Relaxed surfaces of SbAlO3 (P6322)

Miller indices refer to the conventional cell with roughly a = 4.9 Å, c = 13.7 Å. A slab's termination, or an adsorbate's site, needn't be the most stable one. Unless it was free, the lattice is the bulk crystal's, which may come from another functional.

A (0001) slab (4 Al, 12 O and 4 Sb atoms), relaxed in r2SCAN+rVV10:
20
Lattice="4.8685 0 0 -2.4343 4.2163 0 0 0 25.0387" pbc="T T F"
Sb 2.434 1.405 7.127
O -0.719 1.405 8.095
O 1.576 2.891 8.095
O -0.858 4.136 8.095
Al 0 0 9.132
Al 0 2.811 9.133
O 0.718 1.404 10.17
O -1.577 2.893 10.17
O 0.859 4.136 10.17
Sb 2.434 1.405 11.136
Sb 0 2.811 13.903
O 3.294 0.081 14.869
O 0.857 1.324 14.869
O 3.152 2.812 14.869
Al 0 0 15.907
Al 2.434 1.405 15.906
O 1.576 0.08 16.944
O 4.011 1.325 16.944
O 1.716 2.811 16.944
Sb 0 2.811 17.911
